Relaxed structures: amorphous SiO2/HfO2 with an oxide layer of 75% Yb and 25% Nd

Each slab has the added oxide between SiO2 below and HfO2 above. Learned potentials melted, quenched and relaxed it. DFT then relaxed only its middle, for up to 12 steps.

A slab (Hf24Nd2O108Si24Yb6), relaxed in r2SCAN:
164
Lattice="10.5 0 0 0 10.5 0 0 0 29" pbc="T T F"
O 7.487 4.775 5.075
O 4.785 4.361 5.185
O 6.222 2.207 5.348
O 2.153 3.563 5.545
O 9.976 4.324 5.509
O 9.567 6.902 5.541
Si 6.265 3.812 5.634
O 0.274 1.742 5.835
Si 8.825 5.439 5.838
O 1.538 8.068 5.761
O 9.984 9.557 5.93
O 6.051 10.086 5.908
O 8.296 1.01 6.001
Si 0.625 3.317 6.079
Si 3.409 4.463 6.068
O 2.889 5.972 6.089
O 4.306 8.141 6.165
Si 6.728 1.001 6.332
Si 10.488 8.053 6.279
Si 9.77 0.587 6.422
Si 2.859 7.511 6.529
Si 5.507 8.925 6.911
O 6.395 3.799 7.254
O 8.242 5.737 7.325
O 6.797 7.999 7.349
O 0.604 3.731 7.633
O 3.838 4.085 7.602
O 0.049 7.833 7.93
O 9.853 0.628 8.029
O 6.477 1.127 7.959
Si 7.15 6.618 8.142
O 2.609 7.785 8.113
O 4.895 9.647 8.229
Si 5.287 4.387 8.264
O 5.663 5.964 8.33
Si 1.278 8.138 8.948
Si 5.888 0.169 9.123
Si 0.429 3.541 9.228
O 1.256 9.752 9.318
Si 0.17 0.452 9.377
O 9.376 3.872 9.646
O 7.756 6.961 9.559
O 5.187 3.763 9.739
O 0.722 1.953 9.768
O 1.517 4.537 9.875
O 7.117 9.957 9.973
O 5.19 1.155 10.175
O 1.186 7.204 10.24
O 9.686 0.045 10.643
Si 5.531 2.627 10.865
Si 1.739 5.807 10.91
O 7.184 2.898 10.96
Si 8.434 3.914 11
Si 7.571 6.943 11.169
Si 8.212 9.833 11.171
O 8.145 5.421 11.513
O 3.167 5.998 11.537
O 8.498 8.282 11.555
O 6.133 7.198 11.769
O 0.628 5.431 12.048
O 9.51 3.221 12.066
O 4.755 2.604 12.249
O 8.089 0.272 12.49
Yb 10.39 1.225 12.515
Si 0.269 4.069 12.789
O 1.297 2.848 12.931
Yb 4.561 6.603 13.004
O 5.66 5.146 13.891
O 1.288 0.39 14.059
Nd 3.704 1.738 14.116
O 10.06 4.565 14.145
O 5.468 0.323 14.321
O 7.291 2.906 14.273
Hf 7.318 0.855 14.399
O 9.483 1.318 14.444
O 4.102 8.036 14.569
Si 6.131 3.973 14.85
O 1.735 6.234 14.904
O 9.787 7.111 15.049
Si 0.222 5.777 15.105
Si 0.23 0.62 15.274
O 7.572 9.542 15.251
O 4.859 3.12 15.381
Yb 5.404 9.068 15.839
Yb 8.907 3.289 15.938
Nd 2.226 8.303 15.896
O 7.132 4.595 16.037
O 10.491 9.688 16.055
O 3.501 0.007 16.243
Hf 8.705 8.252 16.214
O 10.381 4.905 16.41
O 6.915 7.357 16.428
O 7.646 1.418 16.504
O 0.347 1.636 16.528
O 4.422 7.874 17.56
Hf 7.19 5.818 17.7
O 1.689 7.019 17.896
O 9 6.972 17.881
O 8.647 4.27 18.04
O 1.83 9.525 18.037
O 8.781 9.513 17.965
O 5.517 10.161 18.038
Hf 0.144 0.227 18.14
O 1.984 4.371 18.12
Hf 3.45 0.387 18.195
O 5.432 4.904 18.157
Yb 3.523 5.9 18.236
Hf 7.338 0.54 18.285
Yb 0.145 5.547 18.379
O 1.634 1.365 18.879
O 9.223 1.444 18.891
O 3.981 2.218 18.91
O 6.885 7.255 19.304
O 6.832 2.119 19.359
Hf 5.21 8.459 19.424
Hf 2.083 3.157 19.581
Hf 5.386 3.514 19.601
Hf 1.741 8.21 19.623
Hf 8.762 8.216 19.622
Hf 8.67 3.182 19.675
O 3.566 7.239 19.884
O 0.098 4.03 20.012
O 0.03 7.129 19.951
O 0.05 9.675 19.982
O 7.186 9.715 20.05
O 3.627 9.816 19.976
O 3.622 4.471 20.129
O 7.143 4.515 20.147
O 1.846 3.277 21.715
O 5.348 3.274 21.713
O 8.843 3.276 21.712
O 1.85 8.527 21.719
O 5.343 8.525 21.712
O 8.845 8.525 21.715
O 1.845 0.554 21.911
O 5.344 0.553 21.912
O 8.845 0.552 21.909
O 1.846 5.805 21.909
O 5.346 5.802 21.907
O 8.846 5.804 21.909
Hf 0.095 4.692 22.197
Hf 3.595 4.69 22.195
Hf 7.095 4.69 22.196
Hf 0.095 9.941 22.2
Hf 3.594 9.94 22.2
Hf 7.093 9.94 22.197
Hf 1.845 2.027 23.299
Hf 5.345 2.028 23.3
Hf 8.844 2.028 23.297
Hf 1.847 7.276 23.301
Hf 5.346 7.277 23.297
Hf 8.846 7.277 23.3
O 0.094 0.882 23.724
O 3.593 0.881 23.726
O 7.095 0.882 23.722
O 0.092 3.324 23.67
O 3.596 3.322 23.671
O 7.095 3.324 23.673
O 0.096 6.131 23.724
O 3.597 6.129 23.722
O 7.096 6.131 23.721
O 0.094 8.573 23.675
O 3.599 8.572 23.677
O 7.093 8.573 23.672

A slab (Hf24Nd2O108Si24Yb6), relaxed in r2SCAN:
164
Lattice="10.5 0 0 0 10.5 0 0 0 29" pbc="T T F"
O 8.751 1.072 5.218
O 0.899 1.515 5.334
O 9.747 3.645 5.425
O 7.981 8.925 5.495
O 6.188 0.344 5.695
O 3.649 1.097 5.749
O 9.071 6.394 5.701
Si 9.928 2.061 5.805
Si 7.746 10.481 5.935
O 7.373 4.471 6.074
Si 8.949 4.845 6.207
Si 2.13 1.106 6.333
Si 8.864 7.868 6.376
Si 5.07 1.144 6.548
O 10.311 8.581 6.455
O 5.533 2.681 6.714
O 1.906 10.106 6.909
Si 6.373 3.944 7.224
O 9.815 1.931 7.434
O 8.029 0.079 7.54
O 2.064 2.247 7.466
O 5.334 5.141 7.565
Si 0.784 9.171 7.592
O 9.45 4.824 7.763
O 8.181 7.773 7.861
O 4.922 0.519 8.048
O 1.421 7.861 8.278
Si 9.256 0.728 8.373
O 7.304 3.575 8.518
O 10.433 10.126 8.605
O 3.167 4.187 8.714
Si 4.35 5.271 8.834
Si 2.384 2.801 8.929
O 3.718 6.763 8.913
Si 8.484 4.549 9.067
Si 8.22 7.495 9.426
Si 2.268 7.249 9.512
Si 4.7 0.863 9.612
O 7.834 5.933 9.606
O 3.395 1.827 9.73
O 9.106 1.392 9.823
O 0.996 2.813 9.754
O 1.446 6.028 10.237
O 4.379 9.93 10.224
O 9.224 3.899 10.34
O 5.104 4.962 10.259
O 7.351 8.584 10.297
O 5.942 1.554 10.403
O 9.578 7.785 10.358
Si 10.085 2.518 10.485
O 2.452 8.305 10.725
Si 3.666 9.18 11.444
Si 8.564 8.524 11.46
Si 4.641 4.67 11.793
Si 1.596 5.562 11.785
Si 5.964 1.947 12.01
O 10.345 1.966 12.002
O 3.134 5.169 12.014
O 4.796 3.108 12.171
O 0.683 4.297 12.17
O 4.672 8.248 12.243
O 9.105 9.85 12.181
O 2.808 10.156 12.413
O 7.372 2.534 12.562
O 8.023 7.492 12.571
O 5.44 0.663 12.847
O 5.523 5.511 12.869
O 1.078 6.693 12.867
Si 0.697 2.951 13.112
Nd 0.882 9.258 13.175
O 2.093 2.312 13.464
Nd 7.953 5.269 13.531
Yb 6.272 8.722 13.469
Yb 8.732 1.119 13.586
Yb 3.614 0.954 14.056
O 9.998 3.112 14.212
Si 5.306 5.869 14.524
Si 0.709 6.298 14.512
O 10.251 0.106 14.62
O 9.605 6.183 14.647
O 6.564 6.899 14.64
O 7.37 10.314 14.64
O 3.947 6.607 14.903
O 4.824 9.304 15.034
O 2.24 9.999 14.979
O 1.361 4.956 15.058
O 1.286 7.707 15.078
O 5.78 4.495 15.198
Hf 3.198 8.29 15.671
O 4.897 1.475 15.841
Hf 6.162 10.405 16.162
O 1.311 2.094 16.301
Hf 0.137 3.786 16.286
Hf 0.732 0.036 16.356
O 8.945 2.86 16.594
Yb 5.087 3.373 16.916
O 10.298 9.021 17.308
O 6.548 8.76 17.368
O 10.042 5.582 17.457
O 2.402 0.054 17.564
O 4.075 5.262 17.569
Yb 8.731 7.38 17.642
O 3.506 8.236 17.551
O 7.058 0.684 17.761
O 7.076 6.02 17.837
O 10.359 0.961 18.097
Yb 5.254 7.095 18.055
Hf 1.929 1.878 18.322
Hf 8.436 2.029 18.313
O 6.642 3.239 18.303
O 0.94 3.623 18.294
O 3.614 2.903 18.594
Hf 3.413 4.742 19.344
O 8.573 8.702 19.298
Hf 3.225 9.553 19.349
Hf 7.158 4.801 19.398
Hf 10.393 4.974 19.355
Hf 6.684 9.829 19.391
Hf 10.284 9.768 19.353
O 8.875 3.587 19.495
O 5.081 8.512 19.609
O 1.498 8.721 19.593
O 5.12 0.523 19.823
O 5.202 5.639 19.845
O 1.73 5.733 19.835
O 8.749 6.091 19.843
O 8.569 0.677 19.9
O 1.775 0.76 19.935
O 3.416 4.686 21.507
O 6.917 4.688 21.505
O 10.424 4.694 21.51
O 3.418 9.938 21.502
O 6.922 9.937 21.503
O 10.416 9.943 21.505
O 3.419 1.964 21.699
O 6.921 1.964 21.699
O 10.419 1.971 21.696
O 3.419 7.213 21.701
O 6.921 7.213 21.7
O 10.421 7.219 21.698
Hf 1.667 0.853 21.985
Hf 5.169 0.851 21.986
Hf 8.671 0.851 21.988
Hf 1.669 6.101 21.993
Hf 5.169 6.1 21.99
Hf 8.671 6.102 21.989
Hf 3.418 3.435 23.09
Hf 6.92 3.435 23.088
Hf 10.42 3.437 23.091
Hf 3.42 8.687 23.087
Hf 6.921 8.686 23.088
Hf 10.42 8.689 23.089
O 1.667 2.287 23.514
O 5.17 2.287 23.513
O 8.671 2.288 23.516
O 1.669 4.73 23.47
O 5.168 4.728 23.463
O 8.667 4.729 23.46
O 1.669 7.541 23.517
O 5.17 7.538 23.513
O 8.671 7.538 23.516
O 1.668 9.981 23.457
O 5.169 9.979 23.459
O 8.668 9.98 23.463

A slab (Hf24Nd2O108Si24Yb6), relaxed in r2SCAN:
164
Lattice="10.5 0 0 0 10.5 0 0 0 30" pbc="T T F"
O 8.5 3.417 5.25
O 6.526 1.433 5.768
Si 7.221 2.867 6.17
O 3.839 0.305 6.338
O 5.876 3.805 6.383
Si 9.366 3.855 6.639
Si 5.399 0.698 6.735
O 9.153 5.465 6.792
O 0.466 3.497 6.859
O 6.089 9.77 7.002
O 1.533 9.385 7.189
Si 2.679 0.043 7.486
O 8.234 2.994 7.522
O 3.312 3.668 7.483
O 7.688 7.738 7.58
O 1.906 1.447 7.718
Si 4.943 3.433 7.693
Si 1.785 3.06 7.785
O 5.182 1.82 7.925
Si 8.811 6.591 7.913
O 10.291 7.312 8.105
Si 6.584 8.789 8.17
Si 1.046 8.331 8.368
O 2.461 7.602 8.811
O 5.242 8.067 8.792
O 3.459 9.999 8.832
O 5.672 4.279 8.873
O 8.081 5.749 9.11
O 7.314 9.8 9.219
O 1.367 3.552 9.281
Si 3.756 8.474 9.364
O 0.505 9.265 9.582
Si 6.924 4.819 9.787
O 8.663 1.18 10.403
O 7.72 3.57 10.394
Si 7.782 10.344 10.648
Si 1.196 3.822 10.838
O 0.988 5.439 10.946
O 6.27 5.654 10.993
O 3.716 8.342 10.965
Si 8.751 2.612 11.123
Si 10.453 9.305 11.101
O 10.275 3.143 11.233
O 8.836 9.236 11.201
O 6.558 0.134 11.648
O 2.428 3.346 11.784
O 0.495 0.087 11.933
O 0.46 7.94 11.875
Si 0.277 6.315 12.082
O 9.176 6.036 12.209
O 4.572 1.76 12.378
Si 5.76 5.605 12.527
Si 4.009 8.219 12.566
O 8.234 2.455 12.668
O 4.712 4.387 12.687
Si 3.729 3.088 12.821
O 5.122 7.058 12.8
Si 5.506 0.502 12.853
O 4.589 9.663 13.055
O 0.906 6.063 13.533
Si 0.417 0.415 13.563
O 7.031 5.405 13.555
O 2.808 8.012 13.578
Si 8.619 5.726 13.721
O 0.084 2.009 13.806
Si 9.113 2.734 13.987
O 9.429 4.326 14.175
O 9.73 9.956 14.167
O 1.721 10.311 14.243
O 6.149 0.664 14.303
O 3.111 2.977 14.296
Yb 0.812 8.191 14.264
Yb 1.516 4.311 14.802
O 9.002 6.875 14.789
O 8.438 2.226 15.345
O 2.91 5.621 15.594
Nd 3.531 9.532 15.648
Nd 7.875 10.309 15.565
O 1.76 8.028 16.145
O 1.176 2.987 16.397
Si 2.104 6.516 16.64
O 4.877 7.917 16.675
O 0.659 5.754 16.85
Yb 6.67 3.014 16.956
O 5.176 4.446 16.992
Yb 9.038 6.737 16.976
O 2.24 0.318 17.118
Yb 3.108 2.309 17.125
O 8.665 8.866 17.142
O 5.115 1.078 17.154
Yb 9.813 2.637 17.211
O 8.474 4.477 17.176
O 8.042 1.089 17.514
Hf 5.067 6.287 17.743
O 2.835 6.401 18.116
O 7.098 6.496 18.356
O 10.402 1.128 18.678
O 2.726 3.74 18.747
Hf 4.953 10.423 18.84
Hf 8.693 10.158 18.854
O 6.912 3.519 18.971
O 10.161 3.762 19.047
O 9.972 6.326 18.986
O 10.484 9.098 19.025
O 3.308 9.173 18.97
O 6.712 9.369 18.978
O 3.338 1.29 19.114
Hf 1.302 5.127 19.117
Hf 1.608 10.46 19.1
Hf 8.324 4.993 19.334
O 4.924 6.76 19.763
O 5.523 1.017 20.306
O 8.457 1.249 20.346
Hf 6.702 7.819 20.352
Hf 10.202 2.32 20.514
Hf 3.139 2.726 20.489
O 1.578 6.574 20.459
Hf 10.234 7.738 20.49
Hf 3.271 7.831 20.472
Hf 6.754 2.441 20.609
O 1.448 1.331 20.675
O 8.218 6.498 20.721
O 8.547 9.018 20.781
O 1.442 3.912 20.933
O 1.553 9.068 20.945
O 4.933 3.6 20.985
O 8.505 3.772 21.009
O 4.981 8.94 21.004
O 3.228 2.633 22.6
O 6.724 2.636 22.603
O 10.23 2.64 22.599
O 3.229 7.884 22.591
O 6.729 7.888 22.596
O 10.229 7.89 22.6
O 3.229 5.159 22.788
O 6.73 5.163 22.79
O 10.228 5.167 22.797
O 3.23 10.411 22.794
O 6.731 10.416 22.789
O 10.23 10.416 22.786
Hf 1.476 4.048 23.082
Hf 4.979 4.044 23.081
Hf 8.48 4.05 23.084
Hf 1.479 9.298 23.078
Hf 4.981 9.298 23.078
Hf 8.48 9.299 23.078
Hf 3.23 1.382 24.185
Hf 6.73 1.381 24.184
Hf 10.231 1.383 24.18
Hf 3.23 6.632 24.175
Hf 6.73 6.634 24.179
Hf 10.23 6.637 24.185
O 4.979 7.926 24.55
O 1.478 0.233 24.607
O 4.982 0.235 24.606
O 8.481 0.233 24.606
O 1.476 2.675 24.557
O 4.975 2.677 24.561
O 8.481 2.675 24.554
O 1.481 5.486 24.608
O 4.979 5.485 24.602
O 8.477 5.487 24.613
O 1.482 7.927 24.551
O 8.479 7.929 24.552

A slab (Hf24Nd2O108Si24Yb6), relaxed in r2SCAN:
164
Lattice="10.5 0 0 0 10.5 0 0 0 29" pbc="T T F"
O 8.848 3.365 5.34
O 1.021 2.878 5.36
O 9.662 0.844 5.49
O 3.728 3.622 5.526
O 1.872 5.429 5.547
O 8.934 8.699 5.487
O 8.555 5.945 5.569
O 5.6 1.878 5.828
O 6.349 4.383 5.822
Si 10.038 2.383 5.88
Si 2.183 3.877 5.955
Si 7.954 4.515 6.086
O 3.03 7.819 6.174
Si 8.817 10.15 6.222
Si 5.149 3.364 6.274
Si 9.135 7.288 6.289
O 4.617 9.996 6.343
O 7.244 10.468 6.339
Si 1.817 6.752 6.502
O 0.26 7.228 6.466
Si 5.798 0.552 6.719
Si 4.233 8.568 7.009
O 5.679 7.827 7.204
O 10.024 2.492 7.508
O 2.139 3.711 7.576
O 8.223 7.359 7.648
O 8.171 4.303 7.702
O 9.385 9.998 7.723
O 4.959 3.397 7.901
O 2.187 6.271 8.013
O 5.723 0.973 8.301
Si 9.48 3.697 8.45
Si 6.803 7.678 8.373
O 3.749 8.803 8.523
O 1.15 9.013 8.521
O 0.044 4.913 8.552
Si 1.66 4.864 8.609
Si 10.202 9.527 9.005
Si 5.161 2.305 9.071
O 6.832 9.015 9.278
O 6.541 6.437 9.405
Si 2.493 8.749 9.483
O 3.643 2.097 9.688
O 0.069 0.287 10.046
O 9.227 3.151 9.959
O 9.321 8.581 10.028
O 2.032 4.908 10.185
O 6.139 2.678 10.259
O 2.714 7.434 10.364
O 2.478 9.97 10.54
Si 7.774 8.94 10.573
Si 6.924 6.104 10.951
Si 1.221 0.246 11.191
O 8.204 5.171 11.197
Si 1.977 6.247 11.175
Si 3.558 1.975 11.299
Si 8.991 3.747 11.468
O 7.486 7.597 11.513
O 7.871 10.215 11.468
O 0.575 6.819 11.646
O 1.933 1.65 11.726
O 5.581 5.569 11.693
O 4.561 0.935 11.91
Yb 6.633 1.376 11.874
O 3.698 3.462 12.014
O 10.317 3.818 12.408
O 2.976 5.801 12.413
O 8.036 2.891 12.488
Si 4.349 4.9 12.517
Yb 9.812 8.273 12.503
O 0.721 9.967 12.544
Yb 1.772 3.332 13.565
O 6.356 0.693 13.895
O 4.706 4.65 14.052
O 8.324 9.137 14.101
O 10.169 7.175 14.194
Yb 1.888 0.169 14.363
O 3.17 1.8 14.446
Yb 9.131 3.478 14.382
O 0.532 2.029 14.701
O 0.701 4.759 14.71
Si 7.581 10.475 14.685
O 7.702 5.019 14.876
O 8.667 1.166 14.966
Si 0.749 6.326 15.071
O 2.279 6.922 15.118
O 3.684 9.56 15.107
Yb 4.824 1 15.496
O 5.705 6.94 15.576
Nd 8.146 7.239 15.574
Hf 5.797 4.799 15.764
Hf 3.912 7.766 15.834
O 6.735 10 16.022
O 6.053 2.747 16.154
O 0.996 10.282 16.241
Hf 10.127 1.379 16.474
O 0.088 6.591 16.543
O 9.341 3.207 16.889
O 4.241 5.13 17.038
O 3.531 0.928 17.55
O 7.1 4.796 17.479
O 8.5 0.897 17.564
O 3 8.094 17.617
O 8.387 8.264 17.593
Hf 7.388 2.623 17.72
Hf 7.196 9.885 18.043
O 1.769 4.78 18.095
Hf 1.328 6.749 18.116
Hf 1.814 10.335 18.086
O 0.696 1.435 18.274
O 5.516 8.87 18.276
O 6.168 1.112 18.559
O 0.636 8.728 18.709
Hf 3.661 4.735 18.905
O 5.316 3.431 19.066
Nd 0.011 3.764 19.177
Hf 4.341 1.516 19.281
O 5.157 6.243 19.334
O 10.37 6.225 19.265
Hf 9.32 8.015 19.342
Hf 6.734 5.036 19.376
Hf 4.187 8.063 19.358
O 8.054 3.325 19.571
O 2.744 6.53 19.743
O 3.165 10.01 19.735
O 2.9 2.933 19.765
O 7.926 6.534 19.848
O 8.157 9.669 19.799
O 4.199 1.214 21.431
O 9.446 1.211 21.412
O 4.197 4.712 21.431
O 9.446 4.706 21.416
O 4.199 8.208 21.43
O 9.447 8.211 21.414
O 1.671 1.21 21.619
O 6.917 1.207 21.615
O 1.672 4.706 21.621
O 6.917 4.708 21.609
O 1.673 8.211 21.62
O 6.918 8.207 21.606
Hf 2.788 2.958 21.917
Hf 8.035 2.958 21.894
Hf 2.789 6.459 21.914
Hf 8.037 6.457 21.893
Hf 2.787 9.96 21.913
Hf 8.035 9.957 21.893
Hf 0.194 1.207 23.002
Hf 5.453 1.206 23.013
Hf 0.198 4.705 23.004
Hf 5.454 4.707 23.01
Hf 0.198 8.208 23.001
Hf 5.455 8.205 23.008
O 1.346 2.955 23.438
O 4.159 2.962 23.39
O 6.602 2.958 23.427
O 9.404 2.957 23.369
O 1.344 6.458 23.43
O 4.158 6.459 23.39
O 6.603 6.457 23.424
O 9.405 6.458 23.368
O 1.343 9.958 23.434
O 4.158 9.96 23.385
O 6.601 9.952 23.427
O 9.402 9.963 23.367

A slab (Hf24Nd2O108Si24Yb6), relaxed in r2SCAN:
164
Lattice="10.5 0 0 0 10.5 0 0 0 29" pbc="T T F"
O 0.058 4.29 5.033
O 0.013 8.662 5.025
O 9.067 2.102 5.141
O 8.322 10.027 5.104
O 1.52 6.485 5.276
O 8.272 7.332 5.299
O 6.614 1.457 5.423
O 2.605 4.09 5.398
O 2.578 8.879 5.365
O 8.034 4.657 5.495
Si 9.26 3.594 5.702
Si 9.034 8.709 5.674
Si 8.101 0.973 5.778
Si 1.323 4.971 5.773
Si 1.286 8.006 5.753
O 4.821 10.1 5.788
O 4.25 2.17 5.882
O 4.728 7.453 5.919
O 4.949 4.838 6.22
Si 3.943 8.838 6.215
Si 5.319 1.043 6.278
Si 3.852 3.66 6.31
Si 8.076 6.075 6.302
Si 5.199 6.271 6.925
O 6.773 6.34 7.186
O 9.481 3.463 7.319
O 9.126 8.83 7.299
O 8.233 0.871 7.4
O 1.112 4.947 7.401
O 9.29 6.03 7.384
O 1.049 8.034 7.366
O 3.565 8.89 7.794
O 5.707 0.946 7.868
O 3.523 3.583 7.87
Si 10.117 4.784 8.023
Si 10.39 8.672 8.302
O 0.425 10.236 8.291
O 4.507 6.543 8.372
Si 7.152 0.854 8.619
O 1.491 1.993 8.647
Si 2.601 3.281 9.17
Si 1.276 0.537 9.379
Si 3.499 9.024 9.364
O 7.322 10.034 9.541
O 7.159 2.1 9.635
O 10.073 4.667 9.589
O 2.484 4.931 9.604
Si 3.495 6.219 9.64
O 2.728 10.38 9.705
O 10.273 8.279 9.845
O 7.039 7.403 9.88
O 2.726 7.658 9.88
O 4.937 9.116 10.048
Si 6.512 8.835 10.271
O 3.261 2.723 10.555
O 0.504 0.211 10.798
Yb 6.539 5.632 10.781
O 4.498 6.185 10.899
O 8.005 3.947 11.054
Si 9.585 4.508 11.142
Si 7.044 2.615 11.168
Si 0.146 9.157 11.224
O 5.608 3.441 11.396
O 9.352 5.946 11.761
O 0.007 3.483 11.911
O 6.594 8.942 11.938
Si 4.024 3.256 11.952
O 1.179 8.279 12.121
O 9.331 9.202 12.161
O 7.391 1.585 12.3
O 3.298 4.652 12.468
O 6.627 6.23 12.708
Nd 3.058 7.068 12.914
Si 6.422 7.751 13.093
O 3.821 2.311 13.221
Yb 1.48 3.916 13.301
Yb 9.801 7.315 13.296
Yb 7.942 10.339 13.287
O 1.249 6.002 13.803
O 5.073 8.053 13.927
O 7.66 8.186 14.091
O 0.042 8.441 14.963
O 9.03 0.311 15.06
O 9.511 5.92 15.103
O 6.466 10.473 15.148
O 1.8 3.179 15.165
O 2.711 7.427 15.507
O 6.321 3.043 15.597
Yb 7.82 4.765 15.616
Nd 3.942 2.492 15.671
O 9.065 3.008 15.837
Hf 0.779 6.529 15.805
Hf 6.375 8.538 15.781
Hf 7.64 1.588 15.971
O 6.262 6.385 15.96
O 2.922 10.102 16.21
Hf 9.759 9.527 16.46
Si 3.208 8.534 16.573
Yb 0.532 2.865 16.837
O 4.793 8.414 17.014
O 7.947 8.631 16.96
O 1.239 5.084 17.214
O 0.24 7.826 17.235
O 4.215 4.31 17.348
O 0.252 0.66 17.373
O 2.531 2.134 17.517
O 7.601 4.911 17.733
Hf 5.675 5.682 17.71
O 7.915 1.016 17.78
Hf 2.391 0.276 18.072
O 2.522 8.398 18.067
Hf 2.695 4.915 18.63
O 9.797 3.019 18.764
O 4.05 6.416 18.829
O 9.532 9.471 18.805
O 6.385 7.071 18.958
O 4.05 10.36 18.955
Hf 9.327 1.055 19.133
Hf 0.672 7.994 19.107
O 9.412 6.763 19.234
Hf 7.955 8.248 19.156
Hf 8.753 4.681 19.423
Hf 4.614 8.483 19.404
O 6.45 9.546 19.616
O 1.299 9.917 19.632
O 2.151 3.547 19.892
O 1.585 6.363 19.863
O 7.234 3.471 19.955
O 8.192 0.71 20.784
O 0.156 1.24 20.957
O 3.223 8.735 20.979
O 10.318 4.467 21.103
O 8.148 5.545 21.195
O 4.731 4.759 21.311
O 8.32 8.375 21.251
O 5.636 8.133 21.393
Hf 1.239 2.928 21.557
Hf 6.223 3.24 21.578
Hf 1.524 10.082 21.593
O 5.528 1.318 21.733
Hf 6.665 9.979 21.66
Hf 1.131 6.189 21.814
O 0.673 8.158 21.929
O 2.552 1.478 22.084
Hf 6.802 6.662 22.34
Hf 9.222 1.163 22.503
O 7.856 2.659 22.625
O 2.167 4.384 22.563
Hf 9.011 4.471 22.72
Hf 4.011 8.298 22.796
O 6.733 4.734 23.026
O 2.714 6.712 23.022
Hf 9.395 8.442 22.962
O 10.319 2.852 23.146
Hf 4.021 4.972 23.126
O 0.043 10.214 23.113
Hf 4.138 1.069 23.166
O 10.094 6.131 23.206
O 8.045 10.12 23.168
O 2.816 9.861 23.326
O 5.329 9.879 23.286
O 4.468 3.019 23.641
O 5.099 6.684 23.559
O 7.861 7.42 23.733

A slab (Hf24Nd2O108Si24Yb6), relaxed in r2SCAN:
164
Lattice="10.5 0 0 0 10.5 0 0 0 29" pbc="T T F"
O 4.976 3.59 5.297
O 7.311 4.863 5.349
O 5.118 6.359 5.357
O 6.064 8.851 5.409
O 5.819 0.955 5.498
O 8.28 0.032 5.63
O 8.697 2.614 5.603
O 0.345 1.408 5.676
O 3.318 1.573 5.775
Si 5.746 4.946 5.813
Si 4.845 2.131 6.049
O 3.46 8.271 6.012
Si 6.719 10.214 6.034
O 9.864 5.05 6.106
Si 5.002 7.804 6.087
Si 9.296 1.217 6.179
Si 8.514 4.124 6.161
Si 1.825 1.175 6.353
O 1.703 10.051 6.359
O 1.164 7.209 6.564
Si 2.095 8.552 6.839
Si 0.31 5.913 7.138
O 5.679 4.941 7.446
O 1.847 2.175 7.641
O 5.481 2.404 7.559
O 7.958 3.794 7.657
O 5.318 7.782 7.687
O 6.62 9.999 7.671
O 9.252 0.925 7.809
O 1.253 4.799 7.871
Si 6.4 3.652 8.13
O 9.771 6.56 8.164
O 2.117 8.838 8.438
Si 1.799 3.466 8.62
Si 5.643 9.071 8.62
O 8.858 8.914 8.838
O 4.357 10.012 8.938
Si 8.94 0.042 9.194
Si 9.219 7.437 9.409
O 2.187 0.652 9.499
O 0.465 2.856 9.471
Si 2.901 9.736 9.498
O 6.333 3.488 9.69
O 2.858 3.633 9.822
O 6.422 8.698 9.977
Si 0.93 1.438 10.113
O 10.263 0.329 10.19
O 7.784 0.562 10.219
O 7.921 6.684 10.171
O 10.419 7.525 10.479
O 4.919 6.921 10.69
Si 6.493 7.326 10.88
O 3.041 9.033 10.913
O 2.414 6.61 11.176
Si 5.909 3.467 11.26
Si 2.889 3.061 11.413
O 1.646 1.895 11.513
O 4.485 2.727 11.524
Si 3.666 7.602 11.514
Si 0.898 6.936 11.642
Si 7.449 0.857 11.841
O 6.29 4.918 11.77
O 7.142 2.532 11.905
Nd 8.637 4.609 11.993
O 0.26 5.563 12.188
O 6.906 7.553 12.445
O 6.18 0.137 12.464
O 2.474 3.955 12.636
O 8.791 0.808 12.771
O 0.972 8.081 12.794
O 4.119 8.045 12.953
Nd 0.715 0.009 13.139
O 2.725 0.452 13.536
O 9.83 3.579 13.671
Yb 4.492 10.001 13.709
O 7.801 5.506 13.844
Si 6.888 6.841 13.924
Hf 1.14 4.519 13.985
O 2.573 5.997 14.362
Yb 8.667 2.033 14.633
O 5.532 6.557 14.734
Hf 1.243 7.56 14.784
O -0.001 6 14.854
O 7.819 7.683 15.016
O 10.435 9.078 15
O 0.117 1.29 15.075
O 2.935 8.598 15.338
O 7.96 0.376 15.799
O 1.382 3.471 15.822
Yb 8.719 5.42 15.8
Hf 3.882 6.736 15.824
O 4.934 10.444 15.755
O 7.823 3.493 15.999
Hf 8.736 9.118 16.009
Si 0.999 1.902 16.28
O 1.854 6.714 16.648
O 2.256 1.037 16.774
Hf 3.382 9.846 17.006
O 4.651 8.125 17.126
Yb 6.32 0.445 17.246
O 4.716 5.54 17.431
O 5.28 2.292 17.524
O 7.417 5.903 17.524
O 10.495 2.237 17.57
Yb 6.46 3.962 17.593
O 7.278 8.972 17.629
O 9.985 5.712 17.682
O 9.832 8.722 17.668
Yb 1.04 4.275 17.973
Hf 6.167 7.335 18.161
Hf 1.008 7.525 18.273
O 2.146 9.031 18.312
O 4.5 0.15 18.641
O 2.834 3.482 18.716
O 7.842 0.626 18.928
O 8 3.703 19.03
Hf 4.114 2.089 19.093
O 2.032 5.955 19.072
Hf 9.301 2.015 19.274
Hf 3.841 5.332 19.323
Hf 8.802 5.642 19.313
Hf 8.751 9.226 19.311
O 7.711 7.378 19.583
O 5.178 3.729 19.745
O 5.044 6.935 19.738
O 10.184 0.201 19.788
O 10.416 3.773 19.766
O 10.224 7.24 19.823
O 9.12 1.947 21.394
O 3.869 1.951 21.395
O 3.872 5.444 21.39
O 9.119 5.449 21.39
O 3.869 8.96 21.387
O 9.117 8.959 21.386
O 1.145 1.949 21.593
O 6.395 1.946 21.584
O 1.142 5.446 21.587
O 6.393 5.442 21.591
O 6.391 8.945 21.587
O 1.142 8.95 21.584
Hf 0.026 0.199 21.878
Hf 5.276 0.196 21.876
Hf 0.028 3.695 21.882
Hf 5.276 3.692 21.881
Hf 0.029 7.199 21.874
Hf 5.282 7.194 21.877
Hf 2.613 1.947 22.981
Hf 7.859 1.943 22.976
Hf 2.614 5.446 22.973
Hf 7.864 5.443 22.975
Hf 7.864 8.947 22.973
Hf 2.613 8.95 22.971
O 3.902 0.199 23.349
O 9.152 3.698 23.35
O 3.906 7.199 23.343
O 9.156 7.2 23.343
O 1.46 0.196 23.405
O 6.709 0.196 23.402
O 9.151 0.195 23.351
O 1.464 3.7 23.407
O 3.904 3.697 23.353
O 6.712 3.691 23.406
O 1.467 7.198 23.396
O 6.717 7.194 23.402
